Relaxed structures from a DFT study of an adlayer of MoCp on Mo(111)

They can include metastable forms and reference structures, such as a clean host or a free molecule. Learned potentials proposed many of the starting structures, and made any amorphous part.

A slab (C40H40Mo116), relaxed in rev-vdW-DF2 with the first 54 atoms held:
196
Lattice="13.3588 0 0 -6.6794 11.5691 0 0 0 30" pbc="T T F"
Mo 0 2.571 6
Mo 4.453 2.571 6
Mo 8.906 2.571 6
Mo -2.226 6.427 6
Mo 2.227 6.427 6
Mo 6.679 6.427 6
Mo -4.453 10.284 6
Mo 0 10.284 6
Mo 4.453 10.284 6
Mo 2.227 1.286 6.909
Mo 6.679 1.286 6.909
Mo 11.132 1.286 6.909
Mo 0 5.142 6.909
Mo 4.453 5.142 6.909
Mo 8.906 5.142 6.909
Mo -2.226 8.998 6.909
Mo 2.226 8.998 6.909
Mo 6.679 8.998 6.909
Mo 0 0 7.818
Mo 4.453 0 7.818
Mo 8.906 0 7.818
Mo -2.227 3.856 7.818
Mo 2.226 3.856 7.818
Mo 6.679 3.856 7.818
Mo -4.453 7.713 7.818
Mo 0 7.713 7.818
Mo 4.453 7.713 7.818
Mo 0 2.571 8.727
Mo 4.453 2.571 8.727
Mo 8.906 2.571 8.727
Mo -2.226 6.427 8.727
Mo 2.227 6.427 8.727
Mo 6.679 6.427 8.727
Mo -4.453 10.284 8.727
Mo 0 10.284 8.727
Mo 4.453 10.284 8.727
Mo 2.227 1.286 9.636
Mo 6.679 1.286 9.636
Mo 11.132 1.286 9.636
Mo 0 5.142 9.636
Mo 4.453 5.142 9.636
Mo 8.906 5.142 9.636
Mo -2.226 8.998 9.636
Mo 2.226 8.998 9.636
Mo 6.679 8.998 9.636
Mo 0 0 10.545
Mo 4.453 0 10.545
Mo 8.906 0 10.545
Mo -2.227 3.856 10.545
Mo 2.226 3.856 10.545
Mo 6.679 3.856 10.545
Mo -4.453 7.713 10.545
Mo 0 7.713 10.545
Mo 4.453 7.713 10.545
Mo 0.011 2.574 11.474
Mo 4.455 2.561 11.465
Mo 8.901 2.57 11.46
Mo -2.226 6.437 11.471
Mo 2.228 6.431 11.468
Mo 6.673 6.422 11.471
Mo -4.445 10.286 11.457
Mo -0.019 10.284 11.468
Mo 4.449 10.288 11.473
Mo 8.917 5.139 12.309
Mo 2.226 1.271 12.382
Mo 6.692 1.279 12.374
Mo 11.14 1.296 12.375
Mo 0.008 5.146 12.362
Mo 4.456 5.157 12.392
Mo -2.25 8.993 12.366
Mo 2.227 8.992 12.394
Mo 6.692 9.001 12.37
Mo 2.244 3.85 13.301
Mo -2.212 3.872 13.273
Mo 6.69 3.857 13.284
Mo -0.02 7.728 13.295
Mo 8.895 7.701 13.281
Mo 4.486 7.753 13.271
Mo -2.236 11.56 13.33
Mo 2.227 11.556 13.28
Mo 6.675 11.56 13.265
Mo 4.482 2.573 14.104
Mo -0.013 10.27 14.145
Mo 0.032 2.571 14.179
Mo 8.927 2.56 14.158
Mo -2.257 6.42 14.186
Mo 2.242 6.443 14.178
Mo 6.714 6.41 14.226
Mo -4.468 10.264 14.181
Mo 4.42 10.334 14.238
Mo 8.919 5.181 15.031
Mo 6.74 1.256 15.119
Mo 11.087 1.315 15.055
Mo 0.056 5.153 15.079
Mo 4.449 5.22 15.071
Mo -2.326 8.926 15.116
Mo 2.243 8.971 15.083
Mo 6.729 8.999 15.101
Mo 2.18 1.276 15.177
Mo -2.081 3.769 15.814
Mo 4.546 7.827 15.848
Mo -0.029 0.078 15.881
Mo 6.681 3.768 15.914
Mo 8.79 0.092 16.027
Mo 2.303 3.871 15.993
Mo -0.009 7.707 15.985
Mo -2.234 11.558 16.019
Mo 8.861 7.577 16.12
Mo 4.601 2.677 16.649
Mo -0.013 10.177 16.747
Mo -4.541 10.194 16.859
Mo 8.892 2.604 17.02
Mo 2.406 6.517 16.972
C -2.146 8.182 17.111
C 8.778 4.931 17.152
H 12.457 1.106 17.422
C 1.921 2.012 17.446
H -2.29 4.836 17.469
Mo 0.314 5.345 17.514
H -1.124 7.722 17.538
C -2.279 9.666 17.498
C 2.67 0.696 17.555
H 7.562 7.227 17.649
Mo 6.496 9.671 17.606
H 0.856 2.019 17.673
C 10.036 4.369 17.669
H 5.471 7.032 17.746
H 4.045 10.919 17.728
C 7.77 4.473 18.085
H 6.715 4.786 18.089
C 4.435 6.918 18.126
C -3.102 7.443 18.074
H -1.355 9.971 18.111
H 2.018 0.011 18.227
C 12.642 0.268 18.199
C 3.987 1.025 18.179
C 2.744 2.993 18.17
H -2.91 6.389 18.214
H 2.573 10.199 18.182
C 1.685 10.813 18.184
H 3.771 9.029 18.347
C 8.432 0.74 18.418
H 4.372 4.743 18.542
C 3.55 7.981 18.493
C 4.778 11.08 18.515
C 3.887 5.707 18.633
H 4.622 0.3 18.669
C 3.937 2.369 18.699
H 2.279 3.821 18.692
C -3.223 9.637 18.742
H 9.384 1.009 18.916
C 9.791 3.687 18.912
C 0.557 10.283 18.936
H -0.692 3.281 18.977
Mo 8.238 8.205 18.953
C 8.401 3.761 19.145
H -1.6 5.862 19.166
C 2.456 7.415 19.197
C 7.233 0.984 19.263
C 2.667 6.011 19.296
C -3.087 8.287 19.275
H 0.515 9.263 19.317
H -3.163 10.474 19.444
C -0.13 0.619 19.478
H 4.523 2.74 19.541
H 0.781 1.193 19.629
H 6.867 1.956 19.563
H 10.537 3.246 19.57
C -0.316 4.064 19.642
C -0.07 11.394 19.608
C -0.757 5.43 19.704
H 1.637 7.943 19.664
H 6.249 5.994 19.8
H 2.055 5.338 19.893
C 4.63 11.017 19.915
H 7.908 3.369 20.029
H 5.356 8.537 20.027
C 6.8 6.825 20.224
H -2.58 8.015 20.203
C 6.341 8.177 20.307
H -0.927 11.308 20.279
C 12.401 0.135 20.494
H 3.827 10.516 20.459
C 0.486 3.835 20.786
C 8.08 6.753 20.824
H 8.714 5.871 20.888
C -0.223 6.004 20.889
H 0.983 2.9 21.039
C 7.339 8.939 20.99
H -0.377 7.031 21.22
H 7.275 9.995 21.226
C 8.402 8.056 21.311
H 12.581 0.249 21.563
C 0.526 5.02 21.554
H -4.049 8.327 21.842
H 1.082 5.157 22.48

A slab (C40H40Mo116), relaxed in rev-vdW-DF2 with the first 54 atoms held:
196
Lattice="13.3588 0 0 -6.6794 11.5691 0 0 0 30" pbc="T T F"
Mo 0 2.571 6
Mo 4.453 2.571 6
Mo 8.906 2.571 6
Mo -2.226 6.427 6
Mo 2.227 6.427 6
Mo 6.679 6.427 6
Mo -4.453 10.284 6
Mo 0 10.284 6
Mo 4.453 10.284 6
Mo 2.227 1.286 6.909
Mo 6.679 1.286 6.909
Mo 11.132 1.286 6.909
Mo 0 5.142 6.909
Mo 4.453 5.142 6.909
Mo 8.906 5.142 6.909
Mo -2.226 8.998 6.909
Mo 2.226 8.998 6.909
Mo 6.679 8.998 6.909
Mo 0 0 7.818
Mo 4.453 0 7.818
Mo 8.906 0 7.818
Mo -2.227 3.856 7.818
Mo 2.226 3.856 7.818
Mo 6.679 3.856 7.818
Mo -4.453 7.713 7.818
Mo 0 7.713 7.818
Mo 4.453 7.713 7.818
Mo 0 2.571 8.727
Mo 4.453 2.571 8.727
Mo 8.906 2.571 8.727
Mo -2.226 6.427 8.727
Mo 2.227 6.427 8.727
Mo 6.679 6.427 8.727
Mo -4.453 10.284 8.727
Mo 0 10.284 8.727
Mo 4.453 10.284 8.727
Mo 2.227 1.286 9.636
Mo 6.679 1.286 9.636
Mo 11.132 1.286 9.636
Mo 0 5.142 9.636
Mo 4.453 5.142 9.636
Mo 8.906 5.142 9.636
Mo -2.226 8.998 9.636
Mo 2.226 8.998 9.636
Mo 6.679 8.998 9.636
Mo 0 0 10.545
Mo 4.453 0 10.545
Mo 8.906 0 10.545
Mo -2.227 3.856 10.545
Mo 2.226 3.856 10.545
Mo 6.679 3.856 10.545
Mo -4.453 7.713 10.545
Mo 0 7.713 10.545
Mo 4.453 7.713 10.545
Mo 0.005 2.578 11.474
Mo 4.457 2.564 11.471
Mo 8.899 2.573 11.456
Mo -2.238 6.437 11.474
Mo 2.227 6.435 11.464
Mo 6.673 6.421 11.485
Mo -4.439 10.278 11.481
Mo -0.003 10.28 11.453
Mo 4.446 10.281 11.457
Mo 0.005 5.143 12.344
Mo 2.238 1.294 12.383
Mo 6.676 1.289 12.38
Mo 11.141 1.302 12.363
Mo 4.457 5.133 12.395
Mo 8.898 5.146 12.404
Mo -2.232 8.996 12.381
Mo 2.22 8.986 12.374
Mo 6.688 8.992 12.397
Mo 6.669 11.557 13.216
Mo 8.895 0.006 13.255
Mo -2.232 3.865 13.259
Mo 2.226 3.868 13.29
Mo 6.689 3.858 13.302
Mo -0.017 7.724 13.282
Mo 4.476 7.726 13.293
Mo 8.877 7.699 13.307
Mo -2.191 11.541 13.301
Mo 4.419 10.313 14.146
Mo 8.911 2.546 14.173
Mo 0.014 2.571 14.206
Mo 4.479 2.582 14.187
Mo -2.253 6.43 14.199
Mo 2.244 6.415 14.164
Mo -4.412 10.3 14.2
Mo 0.006 10.276 14.186
Mo 6.638 6.406 14.268
Mo 2.249 1.295 15.002
Mo 11.143 1.343 15.038
Mo -0.011 5.137 15.003
Mo 4.439 5.107 15.106
Mo 8.929 5.146 15.095
Mo 2.22 8.958 15.112
Mo 6.733 9.019 15.103
Mo 6.677 1.329 15.157
Mo -2.307 8.936 15.157
Mo 13.329 0.039 15.755
Mo 4.554 0.052 15.895
Mo 2.249 3.844 15.926
Mo 0.032 7.647 15.872
Mo 8.897 7.715 15.899
Mo 4.369 7.845 15.879
Mo 2.22 11.501 15.944
Mo 6.707 3.814 15.983
Mo 11.121 3.851 15.971
Mo -0.088 10.152 16.745
Mo 4.537 10.403 16.774
Mo 8.994 2.464 16.887
Mo 2.202 6.402 16.914
Mo 4.412 2.473 16.967
H -4.814 10.216 17.117
Mo -0.043 4.976 17.442
H -1.104 7.154 17.426
C 7.512 10.086 17.431
C -1.456 8.283 17.461
C -2.988 8.382 17.492
H 2.457 0.17 17.624
H 7.307 7.879 17.737
H 8.896 5.49 17.783
H -3.339 7.275 17.812
H 10.492 3.774 17.912
H 6.324 6.127 17.927
H 4.855 7.628 17.937
C 6.697 11.205 17.953
C 2.88 11.433 18.013
H 0.413 0.65 18.106
C 3.078 0.932 18.076
C 1.378 11.253 18.095
C 3.88 7.181 18.201
C 7.148 8.91 18.241
H 1.623 2.65 18.257
H 4.38 5.021 18.293
H -0.729 2.146 18.355
C 2.625 2.251 18.428
C -1.852 4.085 18.354
C 4.419 0.779 18.533
Mo 7.001 3.005 18.46
H 1.142 10.251 18.534
H 3.428 10.562 18.492
H -1.681 11.429 18.529
C 9.845 1.198 18.563
C 3.697 5.815 18.561
H 2.578 8.976 18.576
H -3.914 10.147 18.606
C 8.349 5.5 18.743
C 6.886 5.603 18.698
C 2.737 7.912 18.679
C -0.984 8.902 18.71
C -3.284 9.265 18.689
C -0.842 3.144 18.764
C 5.72 10.639 18.848
H 10.841 1.479 18.9
C 5.907 9.25 18.899
C 7.534 0.812 18.965
C -1.666 5.285 19.132
H 0.008 8.733 19.123
C 4.815 2.008 19.182
C 3.668 2.86 19.173
C 2.45 5.703 19.223
H -2.335 6.147 19.151
C 8.677 1.634 19.3
C 1.862 6.994 19.29
Mo 8.649 7.697 19.367
C -2.032 9.456 19.399
H 5.116 11.221 19.543
H 2.021 4.811 19.65
H 5.373 8.591 19.581
H 3.621 3.796 19.703
C 8.575 4.382 19.652
H 6.847 0.499 19.762
C -0.07 3.757 19.778
C 6.335 4.834 19.768
H 0.914 7.226 19.758
H 5.614 2.091 19.943
H 9.565 4.022 19.92
C -0.58 5.054 20.014
H 5.319 4.89 20.145
H 8.812 2.109 20.272
H 0.767 3.291 20.297
H -1.924 10.007 20.334
C 7.399 4.123 20.402
H -0.202 5.755 20.756
C 7.7 8.767 21.247
H 6.922 9.518 21.152
H -3.836 10.022 21.187
H 7.327 3.543 21.322
C 7.507 7.363 21.346
C -4.271 9.03 21.255
H 6.552 6.847 21.381
C 8.806 6.76 21.438
H -2.491 7.651 21.448
C -3.566 7.784 21.364
H 9.011 5.705 21.577

A slab (C45H45Mo117), relaxed in rev-vdW-DF2 with the first 54 atoms held:
207
Lattice="13.3588 0 0 -6.6794 11.5691 0 0 0 30" pbc="T T F"
Mo 0 2.571 6
Mo 4.453 2.571 6
Mo 8.906 2.571 6
Mo -2.226 6.427 6
Mo 2.227 6.427 6
Mo 6.679 6.427 6
Mo -4.453 10.284 6
Mo 0 10.284 6
Mo 4.453 10.284 6
Mo 2.227 1.286 6.909
Mo 6.679 1.286 6.909
Mo 11.132 1.286 6.909
Mo 0 5.142 6.909
Mo 4.453 5.142 6.909
Mo 8.906 5.142 6.909
Mo -2.226 8.998 6.909
Mo 2.226 8.998 6.909
Mo 6.679 8.998 6.909
Mo 0 0 7.818
Mo 4.453 0 7.818
Mo 8.906 0 7.818
Mo -2.227 3.856 7.818
Mo 2.226 3.856 7.818
Mo 6.679 3.856 7.818
Mo -4.453 7.713 7.818
Mo 0 7.713 7.818
Mo 4.453 7.713 7.818
Mo 0 2.571 8.727
Mo 4.453 2.571 8.727
Mo 8.906 2.571 8.727
Mo -2.226 6.427 8.727
Mo 2.227 6.427 8.727
Mo 6.679 6.427 8.727
Mo -4.453 10.284 8.727
Mo 0 10.284 8.727
Mo 4.453 10.284 8.727
Mo 2.227 1.286 9.636
Mo 6.679 1.286 9.636
Mo 11.132 1.286 9.636
Mo 0 5.142 9.636
Mo 4.453 5.142 9.636
Mo 8.906 5.142 9.636
Mo -2.226 8.998 9.636
Mo 2.226 8.998 9.636
Mo 6.679 8.998 9.636
Mo 0 0 10.545
Mo 4.453 0 10.545
Mo 8.906 0 10.545
Mo -2.227 3.856 10.545
Mo 2.226 3.856 10.545
Mo 6.679 3.856 10.545
Mo -4.453 7.713 10.545
Mo 0 7.713 10.545
Mo 4.453 7.713 10.545
Mo -0.008 2.574 11.448
Mo 2.232 6.433 11.447
Mo 4.451 2.58 11.467
Mo 8.908 2.574 11.471
Mo -2.216 6.429 11.476
Mo 6.674 6.422 11.456
Mo -4.457 10.289 11.48
Mo -0.006 10.282 11.482
Mo 4.456 10.277 11.45
Mo 2.224 1.278 12.384
Mo 6.677 1.279 12.355
Mo 11.123 1.281 12.363
Mo -0.008 5.149 12.355
Mo 4.472 5.141 12.381
Mo 8.92 5.135 12.383
Mo -2.227 9.015 12.412
Mo 2.22 9.013 12.361
Mo 6.693 8.999 12.387
Mo 4.448 0.022 13.275
Mo 8.907 0.001 13.289
Mo 13.341 0.019 13.279
Mo -2.213 3.841 13.29
Mo 6.694 3.836 13.292
Mo 2.211 3.877 13.26
Mo -4.434 7.709 13.28
Mo 0.016 7.697 13.291
Mo 4.464 7.71 13.288
Mo 2.248 6.429 14.136
Mo 6.745 6.403 14.15
Mo 4.444 10.286 14.148
Mo -0.019 2.582 14.155
Mo 4.42 2.583 14.171
Mo 8.907 2.561 14.214
Mo -2.256 6.445 14.227
Mo -0.023 10.276 14.241
Mo -4.466 10.277 14.253
Mo 2.173 1.306 15.033
Mo 6.689 1.25 15.012
Mo 8.95 5.104 15.041
Mo -2.227 9.056 15.047
Mo 11.082 1.286 15.096
Mo -0.033 5.144 15.061
Mo 4.465 5.104 15.076
Mo 2.212 9.004 15.071
Mo 6.706 9.008 15.069
Mo 13.261 0.096 15.936
Mo 4.428 0.154 15.869
Mo 6.653 3.799 15.876
Mo 2.131 3.97 15.933
Mo 0.109 7.636 15.94
Mo 4.585 7.646 15.864
Mo -2.123 3.786 16.021
Mo -4.451 7.725 15.992
Mo 2.24 11.52 16.043
Mo 6.949 6.384 16.733
Mo 2.312 6.452 16.806
Mo 4.455 10.203 16.79
Mo 0.008 2.597 16.869
H 3.499 1.76 17.123
H -1.236 8.263 17.244
H 5.144 3.825 17.261
H -2.862 6.187 17.521
Mo 6.338 0.865 17.59
H 8.362 2.571 17.612
H 10.227 4.375 17.649
Mo 2.523 8.915 17.632
H 8.314 0.349 17.808
Mo 11.105 1.287 17.846
C 4.371 1.785 17.823
C 5.352 2.863 17.831
H 2.793 3.662 17.804
Mo -0.07 5.35 17.757
C -0.999 7.359 17.931
H -2.275 9.789 17.941
H -0.595 9.939 17.93
H -4.754 10.446 17.851
H -6.229 11.195 17.851
H 4.662 5.587 18.05
H 8.121 4.961 18.105
C 10.351 3.379 18.177
C 1.735 3.467 18.211
H 6.303 8.813 18.177
C 1.443 10.722 18.177
C 9.198 2.547 18.306
C -2.126 6.517 18.315
C 6.099 11.011 18.264
H 1.869 1.227 18.376
Mo -4.243 7.588 18.518
C 5.722 9.631 18.597
C 0.045 10.51 18.6
H 6.238 6.936 18.667
H 4.015 8.048 18.702
C -2.976 9.504 18.715
C -4.337 9.88 18.676
C 1.464 2.153 18.777
C 4.103 5.908 18.927
C 4.531 1.039 19.034
C 6.101 2.728 19.047
C 8.054 5.565 19.039
C 3.357 7.176 19.009
C -0.061 7.336 19.026
H 0.796 7.982 19.164
C 11.206 3.071 19.307
C 1.359 4.439 19.261
C 7.132 6.665 19.28
H 3.922 0.2 19.354
C 12.414 0.251 19.424
H 6.904 3.383 19.372
H 1.908 5.362 19.396
C 2.237 10.452 19.372
C 9.298 1.804 19.513
H -1.183 3.492 19.543
C -1.753 5.876 19.546
H 3.238 10.838 19.519
H -0.413 1.152 19.683
C 5.612 1.614 19.76
H 8.556 1.125 19.918
C -2.743 8.788 19.929
C -4.952 9.378 19.862
C -0.523 6.4 19.976
C 5.225 9.643 19.951
C 0.046 10.287 20.035
C 10.527 2.127 20.113
H -2.385 5.215 20.122
C 1.144 2.336 20.165
C 4.089 5.283 20.159
H -1.808 8.348 20.246
H 7.379 9.511 20.17
C 8.4 5.032 20.318
C 1.032 3.679 20.44
H 4.538 4.319 20.392
C 2.921 7.233 20.412
C 5.233 10.927 20.433
H 9.096 4.215 20.488
H 4.863 8.774 20.497
C 1.341 10.256 20.483
C -3.957 8.708 20.631
H -0.843 10.143 20.643
H 6.033 1.229 20.686
C 6.916 6.713 20.711
H 1.045 1.533 20.895
H -0.007 6.147 20.898
H 2.364 8.056 20.853
H 10.91 1.708 21.039
C 3.362 6.108 21.075
H 6.268 7.423 21.217
C 7.699 5.739 21.317
H 0.815 4.111 21.417
H 4.895 11.227 21.425
H 1.656 10.139 21.522
H -4.127 8.174 21.562
H 3.179 5.874 22.124
H 7.8 5.581 22.39

A slab (C45H45Mo117), relaxed in rev-vdW-DF2 with the first 54 atoms held:
207
Lattice="13.3588 0 0 -6.6794 11.5691 0 0 0 30" pbc="T T F"
Mo 0 2.571 6
Mo 4.453 2.571 6
Mo 8.906 2.571 6
Mo -2.226 6.427 6
Mo 2.227 6.427 6
Mo 6.679 6.427 6
Mo -4.453 10.284 6
Mo 0 10.284 6
Mo 4.453 10.284 6
Mo 2.227 1.286 6.909
Mo 6.679 1.286 6.909
Mo 11.132 1.286 6.909
Mo 0 5.142 6.909
Mo 4.453 5.142 6.909
Mo 8.906 5.142 6.909
Mo -2.226 8.998 6.909
Mo 2.226 8.998 6.909
Mo 6.679 8.998 6.909
Mo 0 0 7.818
Mo 4.453 0 7.818
Mo 8.906 0 7.818
Mo -2.227 3.856 7.818
Mo 2.226 3.856 7.818
Mo 6.679 3.856 7.818
Mo -4.453 7.713 7.818
Mo 0 7.713 7.818
Mo 4.453 7.713 7.818
Mo 0 2.571 8.727
Mo 4.453 2.571 8.727
Mo 8.906 2.571 8.727
Mo -2.226 6.427 8.727
Mo 2.227 6.427 8.727
Mo 6.679 6.427 8.727
Mo -4.453 10.284 8.727
Mo 0 10.284 8.727
Mo 4.453 10.284 8.727
Mo 2.227 1.286 9.636
Mo 6.679 1.286 9.636
Mo 11.132 1.286 9.636
Mo 0 5.142 9.636
Mo 4.453 5.142 9.636
Mo 8.906 5.142 9.636
Mo -2.226 8.998 9.636
Mo 2.226 8.998 9.636
Mo 6.679 8.998 9.636
Mo 0 0 10.545
Mo 4.453 0 10.545
Mo 8.906 0 10.545
Mo -2.227 3.856 10.545
Mo 2.226 3.856 10.545
Mo 6.679 3.856 10.545
Mo -4.453 7.713 10.545
Mo 0 7.713 10.545
Mo 4.453 7.713 10.545
Mo -0.008 2.573 11.448
Mo 2.232 6.433 11.446
Mo 4.452 2.579 11.467
Mo 8.908 2.574 11.471
Mo -2.216 6.429 11.476
Mo 6.674 6.421 11.456
Mo -4.457 10.289 11.48
Mo -0.006 10.283 11.482
Mo 4.456 10.277 11.45
Mo 2.224 1.278 12.384
Mo 6.678 1.279 12.356
Mo 11.123 1.281 12.363
Mo -0.008 5.149 12.355
Mo 4.473 5.141 12.381
Mo 8.921 5.135 12.384
Mo -2.226 9.015 12.413
Mo 2.22 9.013 12.361
Mo 6.694 8.999 12.387
Mo 4.449 0.022 13.275
Mo 8.908 0.001 13.29
Mo 13.342 0.019 13.279
Mo -2.213 3.841 13.291
Mo 6.695 3.836 13.292
Mo 2.212 3.876 13.259
Mo -4.434 7.709 13.279
Mo 0.017 7.697 13.29
Mo 4.465 7.71 13.287
Mo 2.25 6.428 14.135
Mo 4.445 10.286 14.148
Mo -0.018 2.582 14.155
Mo 4.422 2.581 14.172
Mo 8.908 2.561 14.215
Mo -2.254 6.444 14.227
Mo 6.745 6.402 14.151
Mo -0.022 10.276 14.241
Mo -4.465 10.276 14.253
Mo 6.691 1.249 15.014
Mo 2.175 1.306 15.033
Mo 8.951 5.104 15.043
Mo -2.226 9.054 15.047
Mo 11.083 1.287 15.097
Mo -0.031 5.144 15.061
Mo 4.466 5.103 15.076
Mo 2.214 9.003 15.071
Mo 6.708 9.009 15.069
Mo 13.262 0.097 15.935
Mo 4.432 0.154 15.87
Mo 6.653 3.799 15.876
Mo 2.134 3.969 15.932
Mo 0.114 7.635 15.937
Mo 4.587 7.646 15.863
Mo -2.122 3.787 16.021
Mo -4.451 7.72 15.992
Mo 2.241 11.519 16.044
Mo 6.943 6.384 16.73
Mo 2.317 6.451 16.806
Mo 4.458 10.204 16.789
Mo 0.011 2.599 16.87
H 3.502 1.743 17.128
H -1.222 8.264 17.244
H 5.139 3.813 17.255
H -2.849 6.187 17.526
Mo 6.346 0.861 17.597
H 8.363 2.574 17.611
H 10.227 4.379 17.649
Mo 2.53 8.913 17.633
H 8.318 0.345 17.81
Mo 11.105 1.29 17.846
C 4.376 1.773 17.826
C 5.352 2.855 17.831
H 2.801 3.654 17.8
Mo -0.058 5.349 17.759
H -4.765 10.435 17.806
C -0.985 7.359 17.931
H -2.283 9.796 17.87
H -6.229 11.208 17.854
H -0.598 9.933 17.972
H 8.111 4.968 18.112
H 4.681 5.584 18.05
C 10.353 3.383 18.178
C 1.743 3.465 18.21
H 6.313 8.82 18.171
C 1.447 10.716 18.183
C 9.199 2.551 18.306
C -2.113 6.52 18.318
C 6.1 11.017 18.265
H 1.869 1.224 18.376
Mo -4.229 7.594 18.515
C 5.73 9.635 18.596
C -4.335 9.885 18.635
C 0.053 10.512 18.624
H 6.253 6.958 18.691
H 4.025 8.046 18.699
C -2.971 9.517 18.66
C 1.466 2.152 18.777
C 4.125 5.908 18.928
C 4.54 1.032 19.041
C 6.102 2.729 19.046
C 8.055 5.572 19.046
C 3.371 7.171 19.006
C -0.046 7.337 19.024
H 0.81 7.985 19.162
C 11.207 3.075 19.308
C 1.374 4.439 19.261
C 7.149 6.683 19.296
H 3.935 0.192 19.363
C 12.415 0.253 19.427
H 6.903 3.388 19.368
H 1.928 5.359 19.396
C 2.254 10.452 19.372
C 9.298 1.806 19.512
H -1.182 3.494 19.544
H 3.256 10.841 19.505
C -1.74 5.883 19.551
H -0.416 1.157 19.686
C 5.619 1.616 19.764
C -4.93 9.401 19.838
H 8.557 1.127 19.916
C -2.719 8.819 19.882
C -0.508 6.405 19.978
C 5.239 9.641 19.952
C 10.528 2.129 20.113
H -2.371 5.222 20.128
C 0.071 10.299 20.061
C 1.148 2.337 20.165
C 4.115 5.287 20.163
H -1.779 8.386 20.194
H 7.403 9.534 20.157
C 8.419 5.045 20.321
C 1.044 3.68 20.44
H 4.57 4.327 20.4
C 2.934 7.23 20.409
C 5.241 10.925 20.435
H 9.109 4.221 20.484
H 4.882 8.769 20.496
C 1.371 10.264 20.493
C -3.923 8.747 20.604
H 6.042 1.236 20.691
C 6.958 6.742 20.73
H -0.812 10.158 20.681
H 2.373 8.052 20.848
H 1.045 1.534 20.895
H 0.009 6.154 20.9
H 10.911 1.708 21.038
C 3.383 6.11 21.076
H 6.328 7.463 21.243
C 7.743 5.765 21.328
H 0.83 4.114 21.417
H 4.903 11.222 21.429
H -4.077 8.225 21.544
H 1.698 10.151 21.529
H 3.203 5.879 22.127
H 7.862 5.612 22.401
